Relaxed structures: KAlS2

In KAlS2, a fraction x of the Al atoms was replaced by Ga. Every composition used one cell of 8 atoms with 2 of these sites, and the atoms and the lattice relaxed.

K2AlGaS4 (C2), relaxed in PBEsol:
{"group": "C2", "cell": {"a": 7.937, "b": 10.44, "c": 5.884, "beta": 120.3}, "sites": [["Al", "2a", 0, 0.492, 0], ["Ga", "2b", 0, 0.508, 0.5], ["K", "2a", 0, 0.8671, 0], ["K", "2b", 0, 0.1345, 0.5], ["S", "4c", 0.1865, 0.3873, 0.3846], ["S", "4c", 0.1868, 0.6119, 0.8902]]}

KGaS2 (C2/c), relaxed in r2SCAN:
{"group": "C2/c", "cell": {"a": 8.111, "b": 10.426, "c": 6.001, "beta": 121.24}, "sites": [["Ga", "4e", 0, 0.4914, 0.25], ["K", "4e", 0, 0.1318, 0.75], ["S", "8f", 0.1837, 0.3878, 0.6394]]}

KGaS2 (C2/c), relaxed in PBEsol:
{"group": "C2/c", "cell": {"a": 8.07, "b": 10.233, "c": 5.989, "beta": 121.37}, "sites": [["Ga", "4e", 0, 0.4913, 0.25], ["K", "4e", 0, 0.1301, 0.75], ["S", "8f", 0.1854, 0.3856, 0.6407]]}
